Relaxed structures: Fm-3m K2SiF6(110) on Fm-3m BaF2(110)

2 cells of K2SiF6(110) on 3 of BaF2(110), with [001] along [1-1-2]; the film is strained by −4.6% and −4.6% in the plane and +4.9% along its normal. The learned potential PET-MAD placed the film on the substrate, for up to three pairs of terminations. DFT then relaxed up to 6 Å on each side of the interface, with the rest of the substrate held and the rest of the film rigid, and the same atoms of each slab alone.

The interface (27 Ba, 138 F, 28 K and 14 Si atoms), relaxed in r2SCAN+rVV10:
207
Lattice="4.3524 6.1552 0 -8.7048 6.1552 0 0 0 53.76" pbc="T T F"
F -6.527 4.73 7.126
F -2.175 4.73 7.126
F 2.177 4.73 7.126
F -6.528 7.579 7.136
F -2.176 7.579 7.136
F 2.176 7.579 7.136
Ba -0.001 0 7.214
Ba -4.354 6.155 7.214
Ba -0.001 6.155 7.214
Ba -2.179 3.079 9.191
Ba 2.174 3.079 9.191
Ba -2.179 9.234 9.191
F 0 1.529 9.271
F -4.354 4.629 9.27
F -0.001 4.629 9.27
F -4.352 7.684 9.271
F 0 7.684 9.271
F -4.354 10.784 9.27
F -2.177 1.545 11.433
F -2.175 4.61 11.433
F 2.177 4.61 11.433
F -6.53 7.7 11.433
F -2.177 7.7 11.433
F -2.176 10.765 11.433
Ba -0.002 0 11.465
Ba -4.354 6.156 11.465
Ba -0.002 6.156 11.465
F 0 1.539 13.631
Ba -2.176 3.078 13.631
Ba 2.176 3.078 13.631
F -4.352 4.616 13.631
F 0 4.616 13.631
F -4.352 7.694 13.631
F 0 7.694 13.631
Ba -2.176 9.233 13.631
F -4.352 10.772 13.631
Ba 0 0 15.807
F -2.176 1.539 15.807
F -6.529 4.616 15.807
F -2.176 4.616 15.807
F 2.176 4.616 15.807
Ba -4.352 6.155 15.807
Ba 0 6.155 15.807
F -6.529 7.694 15.807
F -2.176 7.694 15.807
F 0 1.539 17.984
Ba -2.176 3.078 17.984
Ba 2.176 3.078 17.984
F -4.352 4.616 17.984
F 0 4.616 17.984
F -4.352 7.694 17.984
F 0 7.694 17.984
Ba -2.176 9.233 17.984
F -4.352 10.772 17.984
F -6.478 4.614 20.147
F -2.188 4.635 20.127
Ba -0.023 6.167 20.149
F 2.192 7.668 20.131
Ba -4.319 12.281 20.142
F 2.136 4.602 20.193
F -6.519 7.703 20.15
F -2.196 7.741 20.204
Ba -4.355 6.188 20.268
Ba -2.152 3.032 22.242
F 0.031 1.569 22.256
F 0.023 7.732 22.263
F -4.457 10.723 22.268
Ba 2.15 3.07 22.356
F -0.064 4.643 22.396
F -4.405 7.788 22.443
Ba -2.142 9.331 22.384
F -4.08 4.657 22.559
F -6.464 5.647 23.304
F -2.177 7.436 24.088
F 2.207 7.601 24.194
Ba 4.327 6.163 24.331
Ba 0.044 6.222 24.445
F 2.175 4.538 24.501
Ba -4.376 6.295 24.639
F -6.622 7.524 25.529
F -2.189 5.195 25.78
F -3.237 10.414 25.979
F -1.185 9.123 26.179
F 3.091 6.026 26.71
F 1.05 7.358 26.696
K -5.831 9.561 26.999
F -3.243 8.317 27.136
Si -2.322 9.74 27.239
F -5.744 5.018 27.341
K -3.276 3.685 27.587
F 1.089 5.272 27.792
K -1.308 6.591 27.804
K -7.681 6.778 27.831
F -1.358 1.906 27.92
Si 2.045 6.664 27.879
F -3.425 10.369 28.375
F -1.435 9.098 28.565
F 2.993 5.97 29.084
F 1.024 7.321 29.062
F 1.123 2.799 29.429
F -3.33 5.825 29.408
F -5.636 7.588 29.388
F -1.372 4.459 29.457
K -5.68 5.015 30.517
K -3.33 8.38 30.506
F -3.33 3.77 30.634
Si -2.364 5.151 30.642
F -1.396 6.537 30.629
F -7.595 6.848 30.553
Si -6.617 8.237 30.616
K -1.267 2.006 30.686
K 0.986 5.186 30.691
F -5.655 9.607 30.701
F 1.081 2.713 31.833
F -3.35 5.848 31.815
F -5.666 7.491 31.796
F -1.392 4.478 31.857
F 2.993 6 32.367
F 1.069 7.375 32.369
F -1.359 9.077 32.367
F -3.283 10.453 32.369
F -1.349 1.916 33.579
K -3.364 3.675 33.58
F -5.701 4.993 33.579
F 1.061 5.304 33.581
K -1.275 6.62 33.579
Si 2.032 6.688 33.58
K -7.717 6.753 33.58
F -3.291 8.382 33.581
K -5.627 9.698 33.579
Si -2.32 9.765 33.58
F 2.996 6 34.79
F 1.073 7.375 34.794
F -1.356 9.078 34.79
F -3.279 10.452 34.794
F 1.069 2.759 35.3
F -1.36 4.461 35.297
F -3.283 5.836 35.3
F -5.712 7.539 35.297
K -1.275 2.004 36.51
F -3.291 3.765 36.511
K -5.627 5.081 36.51
Si -2.32 5.149 36.511
K 0.988 5.214 36.511
F -1.349 6.532 36.51
F -7.643 6.843 36.511
Si -6.672 8.227 36.511
K -3.365 8.292 36.511
F -5.701 9.61 36.51
F 1.073 2.758 37.725
F -1.356 4.462 37.721
F -3.279 5.836 37.725
F -5.708 7.539 37.721
F 2.993 6 38.228
F 1.069 7.375 38.23
F -1.359 9.077 38.228
F -3.283 10.453 38.23
F -1.349 1.916 39.44
K -3.364 3.675 39.442
F -5.701 4.993 39.44
F 1.061 5.304 39.442
K -1.275 6.62 39.441
Si 2.032 6.688 39.442
K -7.717 6.753 39.442
F -3.291 8.382 39.442
K -5.627 9.698 39.441
Si -2.32 9.765 39.442
F 2.996 6 40.652
F 1.073 7.375 40.656
F -1.356 9.078 40.652
F -3.279 10.452 40.656
F 1.056 2.761 41.243
F -1.349 4.458 41.24
F -3.296 5.839 41.243
F -5.702 7.536 41.24
K -1.304 1.97 42.428
F -3.296 3.774 42.448
K -5.656 5.047 42.428
Si -2.319 5.151 42.436
K 1.015 5.247 42.429
F -1.344 6.526 42.441
F -7.648 6.851 42.448
Si -6.672 8.228 42.436
K -3.337 8.325 42.429
F -5.697 9.604 42.441
F 1.067 2.759 43.653
F -1.35 4.465 43.651
F -3.286 5.837 43.653
F -5.702 7.543 43.651
F 2.992 6.003 44.191
F 1.065 7.368 44.193
F -1.361 9.081 44.191
F -3.287 10.445 44.193
K -3.388 3.637 45.336
K -7.74 6.715 45.336
K -1.253 6.658 45.349
K -5.606 9.735 45.349
F -1.336 1.921 45.386
F -5.689 4.999 45.386
F 1.048 5.298 45.396
Si 2.032 6.688 45.441
F -3.305 8.376 45.396
Si -2.32 9.766 45.441
F 3.029 5.987 46.576
F 1.04 7.394 46.578
F -1.324 9.064 46.576
F -3.313 10.471 46.578

The strained slab of Fm-3m K2SiF6(110) alone (84 F, 28 K and 14 Si atoms), relaxed in r2SCAN+rVV10:
126
Lattice="4.3524 6.1552 0 -8.7048 6.1552 0 0 0 33.6" pbc="T T F"
F 3.031 5.983 6.764
F 1.043 7.39 6.763
F -1.321 9.061 6.765
F -3.308 10.468 6.765
Si 2.035 6.684 7.898
Si -2.317 9.761 7.899
F -1.336 1.915 7.963
K -3.391 3.625 7.985
F -5.688 4.993 7.964
F 1.055 5.297 7.954
K -7.743 6.703 7.982
K -1.243 6.664 7.972
F -3.298 8.375 7.954
K -5.595 9.742 7.976
F 3.001 5.998 9.149
F 1.066 7.366 9.149
F -3.286 10.444 9.15
F -1.352 9.073 9.15
F 1.066 2.756 9.671
F -1.342 4.461 9.672
F -3.284 5.836 9.671
F -5.697 7.537 9.672
K -1.298 1.969 10.88
F -3.29 3.768 10.875
K -5.65 5.046 10.879
Si -2.315 5.146 10.884
K 1.018 5.243 10.88
F -1.34 6.523 10.885
F -7.643 6.846 10.877
Si -6.668 8.223 10.885
K -3.335 8.321 10.881
F -5.693 9.601 10.882
F 1.062 2.757 12.084
F -1.343 4.454 12.084
F -3.292 5.833 12.083
F -5.694 7.532 12.083
F 2.999 5.996 12.657
F 1.075 7.372 12.659
F -1.353 9.074 12.657
F -3.277 10.449 12.659
F -1.343 1.912 13.869
K -3.358 3.672 13.87
F -5.695 4.99 13.869
F 1.067 5.3 13.871
K -1.269 6.617 13.869
K -7.711 6.749 13.87
Si 2.038 6.684 13.87
F -3.285 8.378 13.871
K -5.621 9.694 13.869
Si -2.314 9.762 13.87
F 3.002 5.997 15.08
F 1.079 7.371 15.084
F -1.35 9.074 15.08
F -3.273 10.449 15.084
F 1.075 2.755 15.59
F -1.353 4.457 15.588
F -3.277 5.833 15.59
F -5.706 7.535 15.588
K -1.269 2 16.8
F -3.285 3.762 16.801
K -5.621 5.078 16.8
Si -2.314 5.146 16.801
K 0.994 5.211 16.801
F -1.343 6.529 16.799
F -7.637 6.839 16.801
Si -6.666 8.223 16.801
K -3.358 8.288 16.801
F -5.695 9.606 16.799
F 1.079 2.755 18.015
F -1.35 4.458 18.011
F -3.273 5.832 18.015
F -5.702 7.536 18.011
F 2.999 5.996 18.518
F 1.075 7.372 18.52
F -1.353 9.074 18.518
F -3.277 10.449 18.52
F -1.343 1.912 19.73
K -3.358 3.672 19.732
F -5.695 4.99 19.73
F 1.067 5.3 19.732
K -1.269 6.617 19.731
K -7.711 6.749 19.732
Si 2.038 6.684 19.732
F -3.285 8.378 19.732
K -5.621 9.694 19.731
Si -2.314 9.762 19.732
F 3.002 5.997 20.942
F 1.079 7.371 20.946
F -1.35 9.074 20.942
F -3.273 10.449 20.946
F 1.062 2.758 21.533
F -1.343 4.455 21.53
F -3.29 5.835 21.533
F -5.695 7.532 21.53
K -1.298 1.966 22.718
F -3.29 3.77 22.738
K -5.65 5.044 22.718
Si -2.313 5.147 22.726
K 1.021 5.244 22.719
F -1.338 6.523 22.731
F -7.642 6.848 22.738
Si -6.665 8.225 22.726
K -3.331 8.322 22.719
F -5.691 9.6 22.731
F 1.073 2.756 23.943
F -1.343 4.462 23.941
F -3.28 5.833 23.943
F -5.696 7.539 23.941
F 2.998 5.999 24.481
F 1.071 7.364 24.483
F -1.354 9.077 24.481
F -3.281 10.442 24.483
K -3.382 3.634 25.626
K -7.734 6.712 25.626
K -1.247 6.654 25.639
K -5.599 9.732 25.639
F -1.33 1.918 25.676
F -5.683 4.995 25.676
F 1.054 5.295 25.686
Si 2.038 6.685 25.731
F -3.299 8.373 25.686
Si -2.314 9.762 25.731
F 3.035 5.983 26.866
F 1.046 7.39 26.868
F -1.318 9.061 26.866
F -3.307 10.468 26.868
